Relaxed point defects in Li3TaO4 (P2/c)

Each is one defect in a periodic cell, named by the atoms that it adds and removes. Nearby atoms may have rearranged, and its site needn't be the most stable one. Unless it was free, the lattice is the bulk crystal's, which may come from another functional.

O in place of one Ta atom (Li36O49Ta11, charge -2, atomic moments summing to 0.9 μB), loosely relaxed in r2SCAN:
96
Lattice="6.0066 -5.9832 0.0025 6.0066 5.9832 0.0025 -2.9902 0 12.416" pbc="T T T"
O 2.332 -2.317 0.917
O 8.329 -2.306 0.942
Li 9.899 -0.803 0.95
Li 3.713 -0.673 0.907
O 2.398 0.875 0.863
O 5.227 -5.137 1.012
Ta 3.961 -3.716 1.042
Li 6.469 -0.762 1.029
Li 0.625 -0.7 0.995
O 5.196 0.798 1.006
O 5.176 3.668 1.038
O 5.133 -2.26 1.125
O 8.354 0.857 1.15
Ta 3.846 2.153 1.108
Li 6.685 2.289 1.135
Li 6.907 -3.909 1.276
O 3.648 -3.825 3.003
O 3.793 2.288 2.994
Li 5.318 -5.265 3.12
Li 2.257 -2.392 3.112
Li 8.258 -2.375 3.105
O 1.117 -0.742 3.055
O 3.394 -0.737 3.149
O 6.804 -0.671 3.054
O 2.251 0.03 3.096
Ta 8.256 0.522 3.108
Li 5.179 0.708 3.093
Li 5.009 3.788 3.057
O 6.72 -3.697 3.215
Li 5.499 -2.199 3.158
O 9.712 -0.67 3.161
O 6.868 2.161 3.207
Li 3.606 2.083 4.934
Ta 6.671 -3.833 5.101
Li 3.832 -3.694 5.081
O 8.165 0.857 5.065
O 5.38 3.724 5.084
O 5.32 -5.188 5.205
O 5.341 -2.323 5.174
Li 3.838 -0.667 5.213
O 5.282 0.849 5.197
Ta 6.551 2.265 5.166
Li 4.043 5.221 5.182
O 2.173 -2.315 5.29
O 8.192 -2.309 5.27
Li 6.609 -0.805 5.263
Li 0.79 -0.674 5.303
O 2.115 0.869 5.342
Li 8.336 0.721 7.122
O 6.848 2.32 7.129
Li 5.011 -5.222 7.217
Li 5.322 -2.252 7.224
O 3.691 -0.832 7.23
Li 2.316 0.796 7.232
Li 5.01 0.763 7.242
O 0.846 2.401 7.208
Ta 2.427 3.705 7.227
O 3.692 5.159 7.194
O 3.679 -3.693 7.311
Ta 2.459 -2.263 7.25
O 6.861 -0.788 7.34
Li 5.253 3.747 7.337
O 0.831 -0.866 7.364
O 3.71 2.33 7.352
O 2.156 -2.172 9.215
O 5.334 0.708 9.25
O 2.165 3.872 9.218
Li 3.753 -3.982 9.305
Li 3.79 -0.662 9.335
Ta 0.758 -0.541 9.313
Ta 6.764 -0.531 9.313
O -0.678 0.679 9.251
Li 3.77 2 9.321
Li 0.757 2.328 9.311
Li 6.765 2.267 9.316
Li 3.733 5.321 9.291
O 5.357 -2.112 9.407
O 2.194 0.678 9.373
O 8.194 0.707 9.378
O 5.366 3.811 9.411
O 3.813 -3.654 11.274
Li 2.269 -2.235 11.292
O 0.684 -0.865 11.261
O 6.667 -0.787 11.287
O 3.844 2.291 11.313
Li 2.51 -5.219 11.383
Ta 5.095 -2.278 11.4
O 3.831 -0.825 11.432
Li -0.803 0.794 11.393
Li 2.513 0.762 11.41
O 0.673 2.405 11.415
Li 2.201 3.732 11.395
Ta 5.065 3.72 11.377
O 3.83 5.15 11.397
Li 5.192 0.722 11.506
O 6.681 2.319 11.498

O in place of one Ta atom (Li36O49Ta11, charge -4, atomic moments summing to 0.9 μB), loosely relaxed in r2SCAN:
96
Lattice="6.0066 -5.9832 0.0025 6.0066 5.9832 0.0025 -2.9902 0 12.416" pbc="T T T"
O 5.178 -5.151 0.933
O 2.337 -2.324 0.927
O 8.403 -2.267 0.918
Li 6.83 -3.771 1.043
Ta 3.962 -3.713 1.031
O 5.191 -2.3 1.032
Li 9.837 -0.753 0.978
O 2.401 0.893 1.047
O 5.235 0.856 0.991
Li 6.495 -0.762 1.053
Li 0.483 -0.723 1.068
Li 3.76 -0.704 1.072
O 8.342 0.863 1.132
Ta 3.928 2.233 1.075
O 5.194 3.687 1.091
Li 6.76 2.272 1.174
O 6.932 -3.799 2.917
O 3.652 -3.79 2.962
Li 2.275 -2.121 3.037
O 6.854 -0.684 3.025
O 3.582 -0.591 3.004
O 3.685 2.218 3.02
O 0.759 -0.637 3.068
O 9.717 -0.637 3.137
Li 5.183 0.495 3.139
Ta 8.27 0.555 3.118
Li 5.241 4.05 3.133
Li 5.313 -5.157 3.225
Ta 2.119 0.699 3.225
O 6.899 2.191 3.213
Li 5.603 -2.328 3.288
Li 8.177 -2.343 3.311
Li 3.854 -3.39 4.864
O 5.571 -4.356 4.981
O 5.106 -2.035 5.068
Li 3.871 -0.661 5.055
O 2.341 0.692 5.081
O 8.203 0.871 5.059
Li 3.723 2.227 5.11
O 5.343 3.662 5.127
O 5.335 0.855 5.214
Ta 6.584 2.255 5.192
Li 3.837 5.075 5.242
O 2.158 -2.293 5.309
O 8.341 -2.189 5.274
Li 6.582 -0.921 5.253
Li 0.748 -0.717 5.306
O -0.828 0.395 5.486
Li 5.465 -2.736 6.714
Li 2.205 0.813 7.007
Li 8.477 0.674 7.087
O 6.904 2.327 7.149
Ta 2.349 3.602 7.141
Li 4.967 0.688 7.213
O 3.743 -3.681 7.346
Ta 2.526 -2.245 7.255
O 6.864 -0.816 7.322
O 3.622 -0.747 7.283
Li -0.839 0.795 7.32
O 3.724 2.28 7.292
Li 5.189 3.784 7.336
O 3.673 5.094 7.319
O 0.853 -0.852 7.399
O 0.95 2.312 7.408
O 2.177 -2.181 9.239
Li 3.72 5.269 9.24
Li 3.784 -3.989 9.333
Li 3.808 -0.642 9.297
Ta 6.806 -0.579 9.255
Ta 0.796 -0.545 9.333
O -0.652 0.669 9.328
O 5.349 0.679 9.256
Li 3.772 1.987 9.276
Li 6.767 2.248 9.264
Li 0.806 2.33 9.327
O 2.159 3.886 9.291
O 5.365 -2.132 9.45
O 8.192 0.712 9.398
O 5.38 3.812 9.433
O 2.222 0.663 9.476
O 3.851 -3.655 11.336
Li 2.26 -2.246 11.303
O 0.681 -0.87 11.305
O 6.678 -0.802 11.295
O 3.839 2.311 11.322
Li 2.219 3.754 11.304
Ta 5.108 -2.221 11.387
Li 5.24 0.748 11.445
Li 8.5 0.729 11.37
Li 2.556 0.768 11.427
Ta 5.064 3.741 11.378
O 3.828 5.167 11.45
O 3.833 -0.81 11.452
Li -0.781 0.767 11.478
O 6.652 2.324 11.479
O 0.688 2.358 11.48

Li in place of one O atom (Li37O47Ta12, charge +1), relaxed in r2SCAN:
96
Lattice="6.0066 -5.9832 0.0025 6.0066 5.9832 0.0025 -2.9902 0 12.416" pbc="T T T"
O 2.362 -2.32 0.914
O 8.381 -2.323 0.922
Li 3.836 -0.742 0.942
O 5.211 -5.154 0.976
Ta 3.969 -3.726 1.022
Li 0.532 -0.754 1.025
Li 6.535 -0.758 1.035
Li 9.855 -0.752 0.951
O 5.229 0.826 0.978
Ta 3.983 2.244 1.043
Li 6.795 -3.735 1.111
O 5.203 -2.302 1.067
O 2.371 0.84 1.112
O 8.365 0.846 1.121
Li 6.8 2.258 1.125
O 5.213 3.679 1.07
O 3.687 -3.823 2.99
O 0.832 -0.682 3.033
O 6.851 -0.68 3.042
O 3.702 2.155 2.994
Li 5.269 -5.348 3.069
Li 2.279 -2.27 3.08
Li 8.292 -2.27 3.071
Li 5.253 -1.971 3.074
O 3.701 -0.684 3.133
O 9.717 -0.683 3.142
Ta 2.262 0.549 3.082
Ta 8.285 0.546 3.082
Li 5.274 0.646 3.085
Li 5.284 3.977 3.083
O 6.936 -3.806 3.164
O 6.879 2.164 3.187
O 2.195 0.82 5.049
Li 3.747 2.25 5.039
Li 3.766 -3.757 5.07
Ta 6.585 -3.687 5.124
O 5.343 -2.282 5.131
Li 3.935 -0.679 5.115
O 8.2 0.843 5.053
Ta 6.581 2.248 5.144
O 5.346 3.67 5.107
Li 3.946 5.148 5.128
O 8.192 -2.315 5.233
Li 0.706 -0.746 5.198
Li 6.764 -0.723 5.176
O 5.339 0.826 5.211
O 5.372 -5.127 5.265
O 2.185 -2.331 5.259
Li 5.273 -1.766 6.987
Li 2.373 0.694 7.036
Li -0.899 0.346 7.091
Li 8.373 0.717 7.117
O 6.881 2.322 7.125
O 3.687 5.119 7.13
Ta 2.452 -2.26 7.209
O 3.677 -0.799 7.156
Li 5.022 0.826 7.224
Ta 2.43 3.681 7.217
O 3.724 -3.653 7.342
O 0.851 -0.851 7.328
O 6.877 -0.818 7.323
O 3.65 2.26 7.288
Li 5.277 3.698 7.315
Li 5.393 -3.656 8.218
O 2.176 -2.179 9.202
O -0.598 0.717 9.16
O 5.345 0.679 9.231
O 2.14 3.775 9.175
Li 3.779 -0.654 9.304
Ta 0.796 -0.563 9.314
Ta 6.767 -0.555 9.297
Li 3.805 1.972 9.298
Li 6.721 2.267 9.293
Li 3.784 5.356 9.283
Li 3.403 -3.864 9.425
O 5.371 -2.171 9.39
O 2.243 0.653 9.403
O 8.199 0.661 9.374
O 5.374 3.837 9.392
Li 1.162 2.216 9.7
O 3.836 -3.676 11.323
Li 2.253 -2.227 11.331
O 6.696 -0.852 11.264
O 0.678 -0.837 11.264
O 3.839 2.309 11.306
Ta 5.088 -2.263 11.388
O 3.852 -0.834 11.427
Li 2.591 0.704 11.423
Li 8.507 0.706 11.405
Ta 5.08 3.722 11.371
Li 2.28 3.805 11.376
O 3.839 5.157 11.408
Li -0.82 0.749 11.489
Li 5.22 0.746 11.482
O 0.683 2.322 11.491
O 6.679 2.324 11.469

Li in place of one O atom (Li37O47Ta12, charge +3), loosely relaxed in r2SCAN:
96
Lattice="6.0066 -5.9832 0.0025 6.0066 5.9832 0.0025 -2.9902 0 12.416" pbc="T T T"
O 2.359 -2.357 0.92
O 8.379 -2.357 0.945
Li 3.886 -0.787 0.885
Li 9.848 -0.759 0.881
O 5.194 -5.179 0.953
Li 6.771 -3.806 1.002
Ta 3.951 -3.743 0.995
Li 6.554 -0.739 0.994
O 5.207 0.786 1.012
Li 6.765 2.116 1.016
Ta 3.983 2.231 1.024
Li 6.479 5.217 0.953
O 5.215 -2.343 1.072
O 2.348 0.776 1.119
O 8.36 0.795 1.148
O 5.214 3.639 1.112
Li 1.822 -2.316 2.721
Li 5.279 -5.378 2.869
Li 5.669 -2.192 2.921
Li 8.386 -2.228 2.905
O 3.675 -3.853 3
O 0.787 -0.705 3.031
Ta 2.242 0.512 3.022
O 3.609 2.131 3.019
O 6.897 -0.751 3.074
Ta 8.283 0.535 3.105
Li 5.286 0.576 3.103
Li 5.231 3.983 3.108
O 6.83 -3.882 3.199
O 9.752 -0.668 3.22
O 6.859 2.098 3.212
O 3.676 -0.684 3.26
Li 3.694 -2.312 4.06
Ta 6.919 -3.531 5.148
O 5.257 -2.659 5.077
O 2.034 0.783 5.089
O 8.195 0.801 5.109
Li 3.89 2.254 5.078
O 5.383 3.675 5.117
Li 3.814 4.922 5.144
O 8.234 -2.236 5.244
Li 0.897 -0.924 5.246
Ta 6.613 2.231 5.184
O 2.232 -2.384 5.289
Li 6.718 -0.614 5.35
Li 3.858 -0.382 5.342
O 5.333 0.832 5.258
Li 3.634 -3.925 5.405
O 0.892 2.281 7.082
O 6.896 2.308 7.149
O 3.721 -0.854 7.207
O 3.741 5.14 7.177
O 3.72 -3.734 7.317
Ta 2.487 -2.277 7.314
O 0.876 -0.868 7.348
Li 2.297 0.73 7.262
Li 8.315 0.718 7.256
Li 5.031 0.786 7.293
O 3.691 2.285 7.273
Li 5.336 3.723 7.35
Li 5.303 -2.328 7.373
O 6.885 -0.917 7.368
Ta 2.503 3.737 7.415
Li -1.014 0.736 7.477
O 2.195 -2.188 9.239
Li 3.771 -0.66 9.346
O -0.651 0.667 9.312
O 5.337 0.676 9.261
O 2.231 3.785 9.28
Li 3.75 -3.988 9.372
O 5.406 -2.198 9.426
Ta 0.771 -0.567 9.352
Ta 6.74 -0.552 9.351
O 8.201 0.649 9.363
O 2.201 0.664 9.368
Li 3.779 1.944 9.356
Li 0.772 2.218 9.449
Li 6.779 2.25 9.35
O 5.378 3.801 9.406
Li 3.783 5.36 9.419
O 3.848 -3.704 11.341
Li 2.275 -2.269 11.302
O 0.696 -0.88 11.29
O 6.695 -0.856 11.289
O 3.84 2.267 11.341
Li 2.265 3.716 11.323
Ta 5.088 -2.284 11.394
O 3.847 -0.857 11.428
Li 2.512 0.714 11.384
Li 8.507 0.726 11.377
Ta 5.069 3.693 11.364
O 3.833 5.122 11.424
Li -0.807 0.712 11.466
Li 5.188 0.716 11.485
O 0.692 2.291 11.5
O 6.676 2.291 11.474

Li in place of one O atom (Li37O47Ta12, charge -1), loosely relaxed in r2SCAN:
96
Lattice="6.0066 -5.9832 0.0025 6.0066 5.9832 0.0025 -2.9902 0 12.416" pbc="T T T"
O 8.372 -2.348 0.946
Li 3.834 -0.779 0.936
O 5.198 -5.185 1.008
Ta 3.947 -3.75 1.046
O 2.37 -2.345 0.955
Li 0.54 -0.772 1.042
Li 9.833 -0.766 0.974
O 5.214 0.804 1.01
Li 6.777 -3.769 1.123
O 5.202 -2.337 1.104
Li 6.531 -0.771 1.054
O 2.359 0.827 1.148
O 8.346 0.808 1.149
Ta 3.975 2.228 1.069
Li 6.816 2.251 1.109
O 5.205 3.66 1.114
O 3.658 -3.853 3.012
O 0.828 -0.702 3.047
O 3.664 2.143 3.023
Li 5.238 -5.357 3.103
Li 2.277 -2.313 3.143
Li 8.258 -2.283 3.113
Li 5.249 -1.998 3.107
O 6.834 -0.704 3.059
Ta 2.261 0.522 3.106
Ta 8.262 0.538 3.125
Li 5.271 3.957 3.11
O 6.861 -3.835 3.19
O 3.692 -0.698 3.174
O 9.687 -0.713 3.156
Li 5.284 0.643 3.162
O 6.867 2.129 3.208
Ta 6.536 -3.743 5.143
O 5.319 -2.299 5.105
Li 9.95 -0.824 5.129
O 2.162 0.838 5.063
O 8.185 0.802 5.093
Li 3.78 2.22 5.08
O 5.306 3.639 5.09
O 5.301 -5.169 5.168
Li 0.719 -0.824 5.195
Li 3.932 -0.772 5.187
O 5.346 0.822 5.232
Ta 6.616 2.278 5.205
Li 3.691 -3.702 5.272
O 2.137 -2.361 5.252
O 8.153 -2.344 5.261
Li 6.688 -0.722 5.259
Li -0.818 0.247 7.032
Li 5.135 -2.025 7.095
O 0.702 -0.835 7.147
Li 2.339 0.753 7.116
O 0.828 2.311 7.106
O 3.67 5.11 7.146
O 3.672 -0.777 7.202
Li 5.021 0.766 7.225
Li 8.485 0.833 7.196
O 6.825 2.316 7.176
Ta 2.418 3.702 7.228
O 3.673 2.291 7.295
Li 5.244 3.675 7.345
O 3.732 -3.603 7.379
Ta 2.309 -2.118 7.391
O 6.819 -0.89 7.354
Li 5.339 -3.88 8.318
Ta 0.909 -0.624 9.225
O 2.195 3.798 9.216
Li 3.796 -0.601 9.318
Ta 6.774 -0.596 9.32
O 5.345 0.643 9.267
Li 3.836 2.051 9.335
Li 6.708 2.218 9.33
Li 3.846 5.326 9.283
Li 3.333 -3.865 9.413
O 2.157 -2.41 9.383
O 5.415 -2.25 9.433
O 8.194 0.619 9.391
O 2.222 0.706 9.409
O 5.359 3.786 9.403
Li 1.149 2.258 9.691
Li 2.205 -2.227 11.322
O 0.683 -0.899 11.347
O 6.691 -0.883 11.292
O 3.862 2.316 11.348
O 3.853 -3.723 11.369
Ta 5.076 -2.299 11.403
O 3.851 -0.859 11.436
Li -0.715 0.676 11.417
Li 2.544 0.699 11.418
Li 8.546 0.695 11.427
Li 2.329 3.782 11.397
Ta 5.135 3.764 11.368
Li 5.203 0.757 11.495
O 0.704 2.311 11.528
O 6.662 2.256 11.514
O 3.836 5.143 11.451

Li in place of one O atom (Li37O47Ta12, charge -3), loosely relaxed in r2SCAN:
96
Lattice="6.0066 -5.9832 0.0025 6.0066 5.9832 0.0025 -2.9902 0 12.416" pbc="T T T"
Li 6.84 -3.719 0.934
Li 3.858 -0.743 0.91
O 5.217 -5.165 1.049
Ta 3.973 -3.737 1.048
O 2.387 -2.33 0.961
O 8.426 -2.346 0.996
Li 6.539 -0.772 1.018
Li 9.851 -0.779 0.979
Li 0.542 -0.749 1.034
O 5.194 0.824 1.013
Ta 3.942 2.291 1.042
O 5.205 -2.311 1.118
O 2.369 0.816 1.139
Li 6.797 2.261 1.098
O 8.349 0.83 1.153
O 5.249 3.656 1.15
O 3.657 -3.846 3.019
O 0.838 -0.698 3.049
O 6.834 -0.7 3.043
O 3.665 2.134 3.03
Li 5.254 -5.341 3.105
Li 2.287 -2.308 3.142
Li 8.243 -2.294 3.061
Li 5.26 -1.985 3.107
Ta 2.272 0.538 3.09
Ta 8.262 0.541 3.114
Li 5.273 0.669 3.113
Li 5.287 3.953 3.109
O 6.868 -3.839 3.192
O 3.696 -0.697 3.182
O 9.693 -0.703 3.163
O 6.866 2.129 3.204
Ta 6.545 -3.742 5.147
O 5.319 -2.307 5.105
Li 9.915 -0.859 5.129
O 2.167 0.826 5.058
O 8.169 0.797 5.077
Li 3.756 2.232 5.112
O 5.304 3.631 5.073
O 5.307 -5.178 5.158
O 2.13 -2.372 5.242
Li 0.73 -0.827 5.181
Li 3.956 -0.768 5.195
O 5.341 0.813 5.228
Ta 6.61 2.266 5.206
Li 3.679 -3.75 5.315
O 8.147 -2.353 5.256
Li 6.696 -0.728 5.292
Li -0.818 0.189 6.995
O 0.692 -0.868 7.132
Li 2.352 0.777 7.126
O 0.834 2.26 7.095
O 3.676 5.096 7.14
Li 5.165 -2.035 7.193
O 3.669 -0.787 7.196
O 6.804 2.311 7.165
O 3.688 -3.637 7.332
O 6.829 -0.923 7.305
Li 5.04 0.766 7.255
O 3.648 2.302 7.287
Ta 2.368 3.748 7.261
Ta 2.307 -2.13 7.39
Li 8.399 0.8 7.393
Li 5.206 3.639 7.377
Li 5.266 -3.989 8.265
Ta 0.894 -0.641 9.208
O 2.195 3.766 9.235
O 5.425 -2.437 9.272
Li 3.748 -0.541 9.34
O 5.304 0.657 9.253
Li 3.832 2.096 9.328
Li 3.739 5.385 9.321
O 2.155 -2.417 9.37
Ta 6.625 -0.704 9.427
O 8.166 0.609 9.401
O 2.194 0.705 9.396
Li 6.781 2.101 9.362
O 5.372 3.766 9.406
Li 3.337 -3.878 9.539
Li 1.078 2.246 9.634
Li 2.344 -2.267 11.318
Ta 5.21 -2.122 11.294
O 0.724 -0.914 11.336
O 3.886 -3.666 11.368
O 3.849 -0.796 11.44
Li 8.425 0.63 11.371
Li 2.495 0.723 11.425
Li -0.832 0.804 11.398
O 3.883 2.339 11.358
Li 2.367 3.778 11.384
Ta 5.168 3.788 11.369
O 6.89 -0.82 11.453
Li 5.174 0.8 11.501
O 0.771 2.345 11.505
O 6.671 2.251 11.533
O 3.865 5.155 11.463

Li in place of one O atom (Li37O47Ta12, charge +2, atomic moments summing to 0.4 μB), loosely relaxed in r2SCAN:
96
Lattice="6.0066 -5.9832 0.0025 6.0066 5.9832 0.0025 -2.9902 0 12.416" pbc="T T T"
O 2.36 -2.324 0.913
O 8.369 -2.327 0.923
Li 3.852 -0.755 0.909
Li 9.851 -0.746 0.945
O 5.202 -5.16 0.969
Ta 3.958 -3.73 1.021
Li 0.537 -0.758 1.017
Li 6.544 -0.759 1.036
O 5.221 0.822 0.991
Ta 3.985 2.247 1.039
Li 6.767 -3.755 1.071
O 5.197 -2.308 1.062
O 2.358 0.829 1.115
O 8.359 0.835 1.126
Li 6.8 2.25 1.126
O 5.208 3.677 1.076
Li 5.254 -5.38 3.017
O 3.683 -3.833 2.993
Li 8.297 -2.245 2.983
O 0.837 -0.683 3.036
O 6.857 -0.697 3.05
O 3.652 2.155 2.993
O 6.848 -3.81 3.126
Li 2.27 -2.298 3.078
Li 5.247 -1.974 3.051
O 3.708 -0.704 3.141
O 9.71 -0.697 3.15
Ta 2.291 0.514 3.057
Ta 8.285 0.544 3.089
Li 5.297 0.642 3.079
Li 5.289 3.971 3.082
O 6.87 2.152 3.191
Ta 6.591 -3.712 5.008
O 2.166 0.86 5.038
Li 3.746 2.246 5.046
Li 3.762 -3.756 5.078
O 5.352 -2.299 5.129
Li 3.977 -0.702 5.116
O 8.198 0.836 5.066
Ta 6.575 2.244 5.143
O 5.338 3.668 5.111
Li 4.032 5.214 5.102
O 2.178 -2.326 5.249
Li 0.719 -0.759 5.175
Li 6.744 -0.726 5.182
O 5.331 0.823 5.213
O 5.376 -5.136 5.259
O 8.128 -2.367 5.309
Li 5.238 -1.79 6.985
O 3.679 -0.789 7.141
Li -0.807 0.332 7.099
Li 2.428 0.684 7.064
Li 8.379 0.784 7.136
O 6.882 2.325 7.126
Ta 2.442 -2.238 7.196
Li 5.01 0.835 7.222
Ta 2.504 3.778 7.241
O 3.753 5.143 7.158
O 3.724 -3.628 7.333
O 6.878 -0.889 7.32
O 0.861 -0.832 7.32
O 3.637 2.278 7.286
Li 5.336 3.676 7.338
Li 5.285 -3.666 8.315
O 2.175 -2.169 9.195
O -0.588 0.708 9.156
O 5.347 0.674 9.213
O 2.164 3.786 9.182
Ta 0.812 -0.563 9.328
Li 3.784 -0.647 9.309
Ta 6.761 -0.557 9.313
Li 3.807 1.983 9.302
Li 6.706 2.264 9.299
Li 3.811 5.409 9.346
O 5.381 -2.173 9.394
O 2.248 0.668 9.388
O 8.192 0.663 9.352
O 5.383 3.839 9.394
Li 3.313 -3.822 9.45
Li 1.184 2.231 9.721
O 3.828 -3.676 11.318
O 0.688 -0.829 11.27
O 6.696 -0.849 11.262
O 3.834 2.311 11.309
Ta 5.079 -2.265 11.392
Li 2.249 -2.22 11.353
O 3.851 -0.834 11.423
Li 2.591 0.705 11.431
Li 8.5 0.705 11.413
Ta 5.08 3.715 11.37
Li 2.292 3.82 11.39
O 3.843 5.159 11.407
Li -0.82 0.746 11.491
Li 5.211 0.746 11.493
O 0.675 2.318 11.499
O 6.675 2.32 11.466

Li in place of one O atom (Li37O47Ta12, charge -2, atomic moments summing to 0.8 μB), loosely relaxed in r2SCAN:
96
Lattice="6.0066 -5.9832 0.0025 6.0066 5.9832 0.0025 -2.9902 0 12.416" pbc="T T T"
Li 3.846 -0.758 0.924
O 5.207 -5.177 1.023
Ta 3.962 -3.743 1.049
Li 6.815 -3.746 1.013
O 2.381 -2.338 0.956
O 8.399 -2.35 0.961
Li 0.537 -0.76 1.04
Li 6.533 -0.767 1.035
Li 9.845 -0.776 0.98
O 5.202 0.813 1.012
O 5.204 -2.323 1.106
O 2.364 0.819 1.142
O 8.348 0.82 1.149
Ta 3.959 2.261 1.052
Li 6.806 2.258 1.108
O 5.231 3.656 1.138
O 3.66 -3.851 3.013
O 0.832 -0.7 3.049
O 6.835 -0.701 3.047
O 3.663 2.138 3.025
Li 5.246 -5.347 3.106
Li 8.246 -2.29 3.07
Li 5.256 -1.991 3.106
Ta 2.267 0.53 3.096
Ta 8.262 0.54 3.121
Li 5.278 0.658 3.136
Li 5.281 3.957 3.11
O 6.864 -3.835 3.188
Li 2.289 -2.311 3.151
O 3.695 -0.698 3.178
O 9.69 -0.709 3.157
O 6.868 2.129 3.208
Ta 6.543 -3.739 5.143
O 5.322 -2.301 5.108
O 2.166 0.833 5.059
O 8.177 0.798 5.086
Li 3.765 2.23 5.094
O 5.305 3.635 5.081
Li 3.918 5.132 5.125
O 5.307 -5.171 5.162
O 2.136 -2.368 5.249
Li 0.723 -0.823 5.188
Li 3.949 -0.76 5.193
O 5.344 0.818 5.232
Ta 6.615 2.273 5.207
Li 3.687 -3.734 5.307
O 8.152 -2.345 5.259
Li 6.695 -0.722 5.286
Li -0.819 0.213 7.006
Li 5.153 -2.032 7.141
O 0.698 -0.853 7.139
Li 2.342 0.77 7.122
O 0.835 2.283 7.099
O 3.674 5.103 7.142
O 3.67 -0.783 7.205
Li 5.028 0.775 7.241
O 6.814 2.315 7.173
O 6.827 -0.901 7.336
Li 8.428 0.812 7.31
O 3.661 2.298 7.291
Ta 2.393 3.729 7.251
O 3.71 -3.62 7.36
Ta 2.307 -2.126 7.39
Li 5.225 3.654 7.363
Li 5.305 -3.952 8.283
Ta 0.894 -0.633 9.216
O 2.208 3.78 9.228
O 5.464 -2.381 9.342
Li 3.746 -0.555 9.325
O 5.311 0.65 9.266
Li 3.826 2.079 9.333
Li 3.784 5.352 9.302
O 2.167 -2.408 9.377
Ta 6.685 -0.653 9.381
O 8.158 0.61 9.387
O 2.2 0.706 9.398
Li 6.748 2.162 9.357
O 5.373 3.776 9.405
Li 3.331 -3.882 9.484
Li 1.11 2.255 9.655
Li 2.275 -2.247 11.321
Ta 5.149 -2.199 11.337
O 0.702 -0.902 11.341
O 3.881 -3.674 11.374
O 6.824 -0.87 11.386
O 3.851 -0.816 11.43
Li 8.464 0.65 11.4
Li -0.779 0.744 11.41
Li 2.498 0.714 11.42
O 3.874 2.33 11.355
Li 2.357 3.765 11.383
Ta 5.152 3.781 11.37
Li 5.17 0.794 11.505
O 0.749 2.323 11.514
O 6.668 2.252 11.521
O 3.851 5.154 11.454

Li in place of one Ta atom (Li37O48Ta11, charge -4), loosely relaxed in r2SCAN:
96
Lattice="6.0066 -5.9832 0.0025 6.0066 5.9832 0.0025 -2.9902 0 12.416" pbc="T T T"
O 5.186 -5.17 0.92
O 2.346 -2.333 0.92
O 8.364 -2.305 0.918
Ta 3.959 -3.742 1.039
O 5.19 -2.319 1.049
Li 9.83 -0.767 0.984
O 5.22 0.842 0.972
Li 6.491 -0.771 1.056
Li 0.496 -0.74 1.065
Li 3.769 -0.736 1.082
O 2.386 0.86 1.076
O 8.342 0.856 1.133
Ta 3.921 2.224 1.066
O 5.18 3.67 1.08
Li 6.812 -3.764 1.153
Li 6.769 2.261 1.179
O 3.662 -3.82 2.979
O 0.815 -0.714 3.032
O 6.832 -0.677 3.02
O 3.691 2.18 3.008
O 6.901 -3.875 3.072
O 3.655 -0.651 3.055
O 9.689 -0.69 3.101
Ta 8.278 0.532 3.137
Li 5.203 0.564 3.138
Li 5.24 4.036 3.125
Li 2.315 -2.195 3.156
Ta 2.143 0.627 3.218
O 6.875 2.174 3.206
Li 8.137 -2.343 3.283
Li 5.31 -2.144 3.281
Li 5.328 -5.217 3.367
Li 4.099 -3.737 5.095
O 5.237 -2.216 5.144
Li 3.98 -0.789 5.092
O 2.318 0.714 5.083
O 8.165 0.838 5.066
Li 3.72 2.241 5.081
O 5.319 3.661 5.116
O 5.236 -5.254 5.224
Li 6.478 -3.738 5.168
O 8.312 -2.217 5.249
Li 6.579 -0.926 5.224
O 5.322 0.847 5.216
Ta 6.572 2.263 5.175
O 2.142 -2.309 5.291
Li 10.011 -0.714 5.266
Li 0.563 -0.576 5.305
Li 5.367 -2.369 7.017
Li 2.228 0.815 7.016
Li 8.431 0.689 7.085
Li -0.878 0.823 7.077
O 6.863 2.329 7.148
Ta 2.354 3.633 7.116
Ta 2.48 -2.251 7.217
Li 4.976 0.719 7.212
O 3.687 -3.679 7.349
O 3.659 -0.792 7.254
O 6.849 -0.8 7.335
O 3.709 2.296 7.294
O 0.907 2.362 7.284
Li 5.188 3.78 7.315
O 3.667 5.124 7.28
O 0.834 -0.837 7.366
O 2.143 -2.158 9.219
Li 0.775 2.321 9.242
Li 3.73 5.282 9.213
Li 3.783 -4.009 9.294
Li 3.784 -0.653 9.28
Ta 6.8 -0.573 9.276
Ta 0.765 -0.525 9.303
O -0.673 0.68 9.298
O 5.338 0.676 9.259
Li 3.753 2.007 9.272
Li 6.761 2.261 9.261
O 2.149 3.875 9.267
O 5.351 -2.144 9.429
O 2.201 0.678 9.426
O 8.187 0.709 9.401
O 5.364 3.82 9.419
O 3.835 -3.673 11.313
Li 2.236 -2.255 11.288
O 0.673 -0.864 11.283
O 6.664 -0.828 11.292
O 3.832 2.305 11.311
Li 2.218 3.732 11.294
Ta 5.085 -2.251 11.379
O 3.824 -0.826 11.44
Li 8.527 0.74 11.372
Li 2.528 0.751 11.402
Ta 5.073 3.727 11.386
O 3.83 5.155 11.445
Li -0.789 0.748 11.479
Li 5.222 0.742 11.451
O 0.664 2.336 11.476
O 6.655 2.316 11.473
